Nb5Pt3 (P-4m2)

Nb5Pt3 was built from Ti5Pt3 (P-4m2; itself a constructed crystal) by replacing Ti by Nb.

The geometry is from r2SCAN (VASP, 500 eV cutoff) under symmetry constraints. Values from PBEsol (VASP) and the machine-learned potential PET-MAD-S 1.6 follow a separate relaxation.

Computing times, on virtual CPUs of a shared AMD EPYC server
Method | k-points | One run
r2SCAN (VASP) | 8×8×7 | not given
r2SCAN (GPAW) | 8×8×7 | 3.6 min on 8 CPUs
PBEsol (VASP) | 8×8×7 | not given
PET-MAD-S 1.6 | n/a | under 1 s on 1 CPU
One run is the wall time to compute the 8-atom cell from scratch, at fixed geometry with those k-points, plus any analysis of its bands, orbitals and charges, which differs between methods.

The density of states is a broadened average over interpolated bands, and can be 20% or more from the value at the Fermi level itself.

data_Nb5Pt3
_symmetry_space_group_name_H-M 'P-4m2'
_symmetry_Int_Tables_number 115
_cell_length_a 5.083
_cell_length_b 5.083
_cell_length_c 5.219
_cell_angle_alpha 90
_cell_angle_beta 90
_cell_angle_gamma 90
loop_
_atom_site_label
_atom_site_fract_x
_atom_site_fract_y
_atom_site_fract_z
Nb1 0 0 0
Nb2 0.2492 0.5 0.267
Pt1 0 0 0.5
Pt2 0.5 0 0.2354

At 0 K, PET-MAD-S 1.6 finds no imaginary vibration in a supercell of 64 atoms.

Formation energy (eV/atom): r2SCAN gives −0.515, PBEsol gives −0.478, PET-MAD-S 1.6 gives −0.498
Volume per atom (Å³): r2SCAN gives 16.85, PBEsol gives 16.49, PET-MAD-S 1.6 gives 16.88
Bulk modulus (GPa): PET-MAD-S 1.6 gives 179
Density of states at E_F (states/eV per atom): r2SCAN gives 1.16, PBEsol gives 1.20

It has no band gap in r2SCAN, and the states at the Fermi level are mainly Nb d and Pt d.